Relaxed structures from a DFT study of CH3CHCH adsorbed on Si-terminated Mo5Si3(110)

They can include metastable forms and reference structures, such as a clean host or a free molecule. Learned potentials proposed many of the starting structures, and made any amorphous part.

A slab (C3H5Mo30Si24), relaxed in rev-vdW-DF2 with the first 21 atoms held:
62
Lattice="10.0396 0 0 -0.743 10.012 0 0 0 22.5" pbc="T T F"
Si 9.141 0.834 6
Si 7.344 2.503 6
Si 5.547 4.172 6
Si 3.75 5.84 6
Si 1.953 7.509 6
Si 0.156 9.178 6
Mo 6.842 0.161 7.01
Mo 1.4 1.508 7.01
Mo 3.248 3.498 7.01
Mo 7.846 4.845 7.01
Mo -0.346 6.835 7.01
Mo 4.251 8.183 7.01
Si 4.121 0.834 7.129
Si 0.527 4.172 7.129
Si 6.973 7.509 7.129
Mo 8.93 2.409 8.058
Mo 5.758 2.597 8.058
Mo 5.335 5.746 8.058
Mo 2.164 5.935 8.058
Mo 1.741 9.083 8.058
Mo 8.61 9.272 8.058
Mo 5.008 0.013 9.403
Si 0.778 0.84 9.391
Si 7.467 0.838 9.382
Mo 1.415 3.345 9.448
Si 3.864 4.159 9.408
Si 7.22 4.168 9.381
Mo -0.357 4.995 9.409
Mo 7.855 6.691 9.427
Si 0.282 7.517 9.385
Si 3.623 7.513 9.38
Mo 6.093 8.329 9.428
Mo 3.228 1.657 9.459
Mo 8.964 2.407 10.736
Mo 5.719 2.608 10.745
Mo 5.343 5.753 10.714
Mo 2.166 5.913 10.735
Mo 8.608 9.269 10.717
Mo 1.745 9.123 10.757
Mo 6.848 0.158 11.735
Mo 7.856 4.859 11.728
Mo -0.351 6.831 11.736
Mo 4.266 8.197 11.728
Si 4.207 0.778 11.763
Si 0.474 4.218 11.77
Si 6.976 7.512 11.84
Mo 1.406 1.527 11.899
Mo 3.23 3.513 11.941
Si 7.351 2.51 12.737
Si 9.118 0.822 12.777
Si 5.59 4.199 12.78
Si 3.779 5.887 12.751
Si 1.952 7.501 12.75
Si 0.14 9.147 12.772
C 2.364 2.206 13.665
H 1.539 4.144 14.104
H 3.026 1.469 14.154
C 2.365 3.447 14.293
C 3.161 3.734 15.538
H 4.104 3.168 15.557
H 3.396 4.803 15.641
H 2.568 3.442 16.422

A slab (C3H5Mo30Si24), relaxed in rev-vdW-DF2 with the first 21 atoms held:
62
Lattice="10.0396 0 0 -0.743 10.012 0 0 0 22.5" pbc="T T F"
Si 9.141 0.834 6
Si 7.344 2.503 6
Si 5.547 4.172 6
Si 3.75 5.84 6
Si 1.953 7.509 6
Si 0.156 9.178 6
Mo 6.842 0.161 7.01
Mo 1.4 1.508 7.01
Mo 3.248 3.498 7.01
Mo 7.846 4.845 7.01
Mo -0.346 6.835 7.01
Mo 4.251 8.183 7.01
Si 4.121 0.834 7.129
Si 0.527 4.172 7.129
Si 6.973 7.509 7.129
Mo 8.93 2.409 8.058
Mo 5.758 2.597 8.058
Mo 5.335 5.746 8.058
Mo 2.164 5.935 8.058
Mo 1.741 9.083 8.058
Mo 8.61 9.272 8.058
Mo 5 0.016 9.431
Si 0.794 0.811 9.389
Si 7.467 0.84 9.38
Mo 3.247 1.655 9.436
Mo 1.406 3.352 9.433
Si 3.861 4.185 9.384
Si 7.221 4.175 9.375
Mo -0.352 4.988 9.406
Mo 7.866 6.699 9.416
Si 0.298 7.517 9.4
Si 3.592 7.51 9.394
Mo 6.089 8.327 9.42
Mo 8.953 2.445 10.726
Mo 5.749 2.585 10.737
Mo 5.373 5.767 10.71
Mo 8.57 9.276 10.737
Mo 2.14 5.905 10.795
Mo 1.745 9.09 10.85
Mo 6.834 0.161 11.738
Mo 1.431 1.609 11.728
Mo 3.237 3.475 11.739
Mo 7.868 4.872 11.725
Mo 4.365 8.215 11.713
Si 4.13 0.83 11.841
Si 0.505 4.22 11.844
Mo -0.421 6.83 11.77
Si 6.994 7.515 11.829
Si 9.149 0.9 12.742
Si 5.564 4.175 12.75
Si 3.85 5.858 12.729
Si 7.35 2.522 12.76
Si 2.122 7.498 12.802
Si 0.09 9.267 12.769
C -0.141 7.786 13.861
C 1.195 7.369 14.465
H 9.007 7.735 14.507
H 1.184 6.297 14.744
H 1.805 9.274 15.335
C 1.706 8.215 15.628
H 2.69 7.864 15.975
H 1.005 8.169 16.477

A slab (C3H5Mo30Si24), relaxed in rev-vdW-DF2 with the first 21 atoms held:
62
Lattice="10.0396 0 0 -0.743 10.012 0 0 0 22.5" pbc="T T F"
Si 9.141 0.834 6
Si 7.344 2.503 6
Si 5.547 4.172 6
Si 3.75 5.84 6
Si 1.953 7.509 6
Si 0.156 9.178 6
Mo 6.842 0.161 7.01
Mo 1.4 1.508 7.01
Mo 3.248 3.498 7.01
Mo 7.846 4.845 7.01
Mo -0.346 6.835 7.01
Mo 4.251 8.183 7.01
Si 4.121 0.834 7.129
Si 0.527 4.172 7.129
Si 6.973 7.509 7.129
Mo 8.93 2.409 8.058
Mo 5.758 2.597 8.058
Mo 5.335 5.746 8.058
Mo 2.164 5.935 8.058
Mo 1.741 9.083 8.058
Mo 8.61 9.272 8.058
Mo 4.997 0.023 9.421
Si 0.769 0.841 9.377
Si 7.464 0.841 9.376
Mo 3.232 1.66 9.426
Mo 1.398 3.362 9.434
Si 3.866 4.174 9.374
Si 7.217 4.177 9.369
Si 0.267 7.499 9.392
Si 3.623 7.511 9.37
Mo 6.076 8.345 9.413
Mo -0.368 5.002 9.457
Mo 7.835 6.706 9.506
Mo 8.924 2.432 10.734
Mo 5.751 2.587 10.718
Mo 5.358 5.774 10.711
Mo 2.142 5.941 10.73
Mo 1.757 9.088 10.699
Mo 8.586 9.245 10.725
Mo 6.827 0.162 11.727
Mo 1.407 1.546 11.722
Mo 3.22 3.492 11.718
Mo 4.256 8.202 11.717
Si 4.123 0.837 11.831
Si 0.525 4.183 11.836
Mo 7.832 4.774 11.775
Mo -0.303 6.877 11.865
Si 6.88 7.605 11.93
Si 9.146 0.817 12.734
Si 5.497 4.129 12.732
Si 3.772 5.834 12.732
Si 0.216 9.25 12.706
Si 7.326 2.469 12.807
Si 2.011 7.532 12.792
C 7.918 6.61 13.183
H 7.479 5.599 13.54
C 8.87 7.09 14.117
H 8.771 8.139 14.421
H 9.597 5.164 14.797
C 9.495 6.199 15.156
H 0.453 6.558 15.448
H 8.868 6.196 16.066

A slab (C3H5Mo30Si24), relaxed in rev-vdW-DF2 with the first 21 atoms held:
62
Lattice="10.0396 0 0 -0.743 10.012 0 0 0 22.5" pbc="T T F"
Si 9.141 0.834 6
Si 7.344 2.503 6
Si 5.547 4.172 6
Si 3.75 5.84 6
Si 1.953 7.509 6
Si 0.156 9.178 6
Mo 6.842 0.161 7.01
Mo 1.4 1.508 7.01
Mo 3.248 3.498 7.01
Mo 7.846 4.845 7.01
Mo -0.346 6.835 7.01
Mo 4.251 8.183 7.01
Si 4.121 0.834 7.129
Si 0.527 4.172 7.129
Si 6.973 7.509 7.129
Mo 8.93 2.409 8.058
Mo 5.758 2.597 8.058
Mo 5.335 5.746 8.058
Mo 2.164 5.935 8.058
Mo 1.741 9.083 8.058
Mo 8.61 9.272 8.058
Mo 5.005 0.024 9.436
Si 0.777 0.799 9.394
Si 7.484 0.822 9.384
Mo 3.24 1.651 9.431
Mo 1.409 3.351 9.419
Si 3.878 4.171 9.379
Si 7.224 4.173 9.375
Mo -0.347 5.002 9.416
Mo 7.853 6.692 9.405
Si 0.285 7.529 9.402
Si 3.602 7.526 9.389
Mo 6.089 8.325 9.43
Mo 8.949 2.447 10.71
Mo 5.747 2.587 10.737
Mo 5.369 5.77 10.725
Mo 2.169 5.896 10.736
Mo 1.747 9.09 10.848
Mo 8.584 9.245 10.802
Mo 6.819 0.148 11.737
Mo 1.426 1.626 11.712
Mo 3.251 3.492 11.738
Mo 7.872 4.869 11.725
Mo 4.35 8.222 11.727
Si 4.115 0.843 11.842
Si 0.532 4.192 11.829
Mo -0.35 6.758 11.774
Si 7.018 7.491 11.834
Si 9.154 0.937 12.729
Si 7.347 2.519 12.75
Si 3.814 5.855 12.742
Si 5.566 4.18 12.76
Si 2.044 7.449 12.761
Si 0.139 9.349 12.813
C 0.598 7.12 13.868
H 0.602 6.224 14.508
H 8.006 7.936 14.517
C 0.097 8.424 14.489
C 8.783 8.335 15.188
H 0.832 8.869 15.187
H 8.45 9.318 15.556
H 8.855 7.657 16.055

A slab (C3H5Mo30Si24), relaxed in rev-vdW-DF2 with the first 21 atoms held:
62
Lattice="10.0396 0 0 -0.743 10.012 0 0 0 22.5" pbc="T T F"
Si 9.141 0.834 6
Si 7.344 2.503 6
Si 5.547 4.172 6
Si 3.75 5.84 6
Si 1.953 7.509 6
Si 0.156 9.178 6
Mo 6.842 0.161 7.01
Mo 1.4 1.508 7.01
Mo 3.248 3.498 7.01
Mo 7.846 4.845 7.01
Mo -0.346 6.835 7.01
Mo 4.251 8.183 7.01
Si 4.121 0.834 7.129
Si 0.527 4.172 7.129
Si 6.973 7.509 7.129
Mo 8.93 2.409 8.058
Mo 5.758 2.597 8.058
Mo 5.335 5.746 8.058
Mo 2.164 5.935 8.058
Mo 1.741 9.083 8.058
Mo 8.61 9.272 8.058
Mo 4.998 0.013 9.42
Si 0.772 0.829 9.376
Si 7.485 0.837 9.391
Mo 3.238 1.652 9.417
Mo 1.408 3.349 9.416
Si 3.872 4.17 9.379
Si 7.235 4.15 9.384
Mo -0.357 4.986 9.418
Mo 7.849 6.684 9.434
Si 0.281 7.528 9.392
Si 3.603 7.522 9.385
Mo 6.084 8.322 9.435
Mo 5.744 2.575 10.733
Mo 5.356 5.769 10.732
Mo 2.144 5.918 10.734
Mo 8.585 9.249 10.737
Mo 8.977 2.409 10.803
Mo 1.738 9.13 10.808
Mo 6.767 0.121 11.726
Mo 3.267 3.518 11.74
Mo 7.845 4.841 11.738
Mo -0.381 6.747 11.723
Mo 4.25 8.184 11.74
Si 4.116 0.837 11.814
Mo 1.466 1.579 11.757
Si 0.53 4.162 11.811
Si 6.968 7.505 11.857
Si 9.016 0.75 12.781
Si 7.317 2.47 12.773
Si 5.551 4.171 12.764
Si 3.75 5.844 12.764
Si 1.922 7.477 12.777
Si 0.068 9.023 12.773
C 1.384 1.406 14.025
C 0.318 0.305 14.09
H 2.361 0.996 14.339
H 0.094 3.091 14.574
H 1.829 3.38 14.838
C 1.039 2.614 14.885
H 9.285 9.986 15.093
H 0.921 2.313 15.944
